Relaxed surfaces of RbGeH3 (R3m)

Miller indices refer to the conventional cell with roughly a = 6.5 Å, c = 7.4 Å. A slab's termination, or an adsorbate's site, needn't be the most stable one. Unless it was free, the lattice is the bulk crystal's, which may come from another functional.

A (11-20) slab (5 Ge, 15 H and 5 Rb atoms), relaxed in r2SCAN+rVV10:
25
Lattice="4.4343 0 0 -0.3267 6.1459 0 0 0 30.9745" pbc="T T F"
H 1.997 1.794 8.114
Ge 1.868 3.162 8.931
Rb 3.98 6.118 9.19
H 0.334 2.889 9.304
H 2.338 2.459 10.287
H 1.941 5.079 11.134
Ge 2.264 0.074 12.264
Rb -0.073 3.028 12.299
H 0.663 0.019 12.36
H 2.087 5.129 13.428
H 2.273 1.999 14.336
H 0.582 3.051 15.487
Ge 2.185 3.112 15.487
Rb -0.247 6.098 15.487
H 2.273 1.999 16.639
H 2.087 5.129 17.546
H 0.663 0.019 18.614
Ge 2.264 0.074 18.711
Rb -0.073 3.028 18.675
H 1.941 5.079 19.841
H 2.338 2.459 20.688
H 0.334 2.889 21.671
Rb 3.98 6.118 21.785
Ge 1.868 3.162 22.044
H 1.997 1.794 22.86

A (10-10) slab (6 Ge, 18 H and 6 Rb atoms), relaxed in r2SCAN+rVV10 with the first 13 atoms held:
30
Lattice="6.3856 0 0 0 7.3922 0 0 0 27.1116" pbc="T T F"
H 3.193 2.065 11.637
H 1.152 6.993 11.788
H 5.234 6.993 11.788
Ge 3.193 1.165 12.967
Rb 3.193 4.958 12.967
H 0 4.529 13.48
H 2.041 2.065 13.631
H 4.344 2.065 13.631
Rb 0 0.03 14.81
Ge 0 3.629 14.81
H 3.193 6.993 15.323
H 1.152 4.529 15.475
H 5.234 4.529 15.475
H 3.193 4.553 8.069
Ge 3.193 3.412 9.174
Rb 3.193 7.111 9.495
H 0 7.161 9.796
H 2.067 4.147 10.04
H 4.319 4.147 10.04
Ge 0 6.144 11.047
Rb 0 2.549 11.163
Rb 3.193 2.583 16.697
Ge 3.193 6.289 16.764
H 0 1.96 17.148
H 2.038 7.273 17.268
H 4.348 7.273 17.268
Rb 0 5.429 18.408
Ge 0 1.683 18.732
H 1.159 2.777 18.942
H 5.227 2.777 18.942

A (02-21) slab (12 Ge, 36 H and 12 Rb atoms), relaxed in r2SCAN+rVV10 with the first 28 atoms held:
60
Lattice="6.1545 0 0 -0.4707 10.9182 0 0 0 31.4387" pbc="T T F"
H 1.183 0.718 12.799
H 4.025 6.177 12.799
Rb 0.024 3.749 13.13
Rb 2.866 9.208 13.13
H 4.26 1.238 13.52
H 3.065 3.207 13.52
H 0.948 6.697 13.52
H -0.247 8.666 13.52
Ge 3.141 1.906 14.458
Ge -0.172 7.365 14.458
H 4.26 2.585 15.389
H 0.948 8.044 15.389
Rb 0.259 0.157 15.719
Rb 3.101 5.616 15.719
H 1.183 3.105 16.11
H -0.012 5.075 16.11
H 4.025 8.564 16.11
H 2.83 10.534 16.11
Ge 0.064 3.773 17.048
Ge 2.906 9.232 17.048
H 1.183 4.452 17.978
H 4.025 9.912 17.978
Rb 3.337 2.025 18.309
Rb 0.024 7.484 18.309
H 0.223 1.483 18.7
H 4.26 4.973 18.7
H 3.065 6.942 18.7
H 0.948 10.432 18.7
Rb 0.056 0.07 8.239
H 0.122 4.839 8.226
H 3.925 8.734 8.165
H 2.706 10.717 8.3
H 1.214 2.791 8.425
Ge 2.613 9.227 8.93
Ge -0.149 3.461 8.956
Rb -0.069 7.006 10.244
H 3.453 9.695 10.205
H 0.567 3.943 10.303
Rb 3.076 2.078 10.562
H -0.02 1.339 10.945
H 2.992 6.856 10.871
H 0.726 10.303 10.926
H 4.131 4.835 10.951
Ge 2.962 5.541 11.783
Ge 0.067 0.028 11.87
Ge 0.385 0.229 19.703
Ge 3.186 5.671 19.661
H 1.581 0.962 20.478
H 4.357 6.367 20.522
Rb 0.338 3.722 20.764
H 3.679 2.998 21.002
H 0.898 7.523 21.085
Rb 3.115 9.576 21.064
Ge 3.626 2.105 22.346
Ge 0.062 7.638 22.443
H 0.275 6.062 22.74
H 2.35 2.94 22.846
H 4.642 3.133 23.057
Rb 3.266 5.715 23.149
H 1.376 8.032 23.267

A (12-32) slab (6 Ge, 18 H and 6 Rb atoms), relaxed in r2SCAN+rVV10 with the first 12 atoms held:
30
Lattice="6.1545 0 0 -0.2354 7.7707 0 0 0 26.9658" pbc="T T F"
H 5.696 2.794 11.589
H 1.424 5.381 11.738
H 4.501 4.65 12.245
Ge 5.62 3.708 12.907
Rb 5.425 7.56 12.859
H 2.618 0.17 13.408
H 4.501 2.757 13.558
H 1.424 2.026 14.064
Ge 2.543 1.084 14.726
Rb 2.347 4.936 14.679
H 5.46 5.317 15.228
H 1.424 0.134 15.377
H 5.471 0.504 7.906
H 4.443 2.422 8.763
Ge 5.796 1.591 9.02
Rb 5.47 5.391 9.229
H 2.403 5.361 9.665
H 5.094 0.715 10.167
H 1.29 7.255 10.422
Rb 2.576 2.309 10.947
Ge 2.466 6.315 10.959
H 4.346 7.157 16.005
Rb 5.411 2.405 16.391
Ge 5.359 6.089 16.633
H 2.038 3.147 16.877
H 4.152 5.15 17.104
Rb 2.23 7.214 18.208
H 3.39 2.354 18.534
Ge 2.134 3.354 18.473
H 1.106 2.132 18.692
